Relaxed structures from a DFT study of the aqueous oxidation of the In-P bond of In(OH)2(H2O)-PH2 (a cluster model of InP) by Br2; 3 further explicit waters

They can include metastable forms and fragments. Learned potentials proposed many of the starting structures.

The reactants' complex (2 Br, 12 H, 1 In, 6 O and 1 P atoms, singlet), relaxed in B3LYP-D4 in a continuum of water:
22
pbc="F F F"
O 2.11 -0.806 -0.708
In 0.869 -0.703 0.966
O 0.19 -2.677 1.099
O -1.059 -0.017 -0.033
P 1.203 0.926 2.833
Br -4.032 2.353 3.121
Br -2.629 1.198 1.583
O 1.97 1.32 -2.269
O -2.006 -2.464 -0.402
O -0.689 1.639 -2.017
H 1.915 -1.609 -1.216
H -0.014 -2.905 2.019
H -1.532 -0.843 -0.346
H -0.94 0.613 -0.817
H 2.622 0.845 2.754
H 1.115 2.034 1.944
H 2.063 0.514 -1.675
H 2.509 2.009 -1.851
H -1.859 -2.887 -1.262
H -1.208 -2.703 0.155
H 0.301 1.618 -2.136
H -0.899 2.545 -1.743

The products' complex (2 Br, 12 H, 1 In, 6 O and 1 P atoms, singlet), relaxed in B3LYP-D4 in a continuum of water:
22
pbc="F F F"
O 1.26 -1.967 -0.591
In 0.204 -0.185 0.381
O -1.275 -1.541 0.867
O -1.034 1.44 1.456
P 1.661 3.965 0.998
Br 2.247 0.24 1.881
Br 0.123 1.186 -1.782
O -2.536 -2.358 -1.328
O 0.26 3.725 1.508
O -0.204 -2.989 -2.53
H 2.137 -1.762 -0.955
H -3.094 -3.113 -1.09
H -1.25 1.195 2.37
H -0.551 2.319 1.509
H 2.669 3.765 1.957
H 1.865 5.279 0.541
H 2.033 3.151 -0.085
H -2.114 -2.057 -0.47
H 0.737 -2.383 -1.347
H -1.912 -1.121 1.466
H -0.111 -3.951 -2.602
H -1.114 -2.838 -2.155
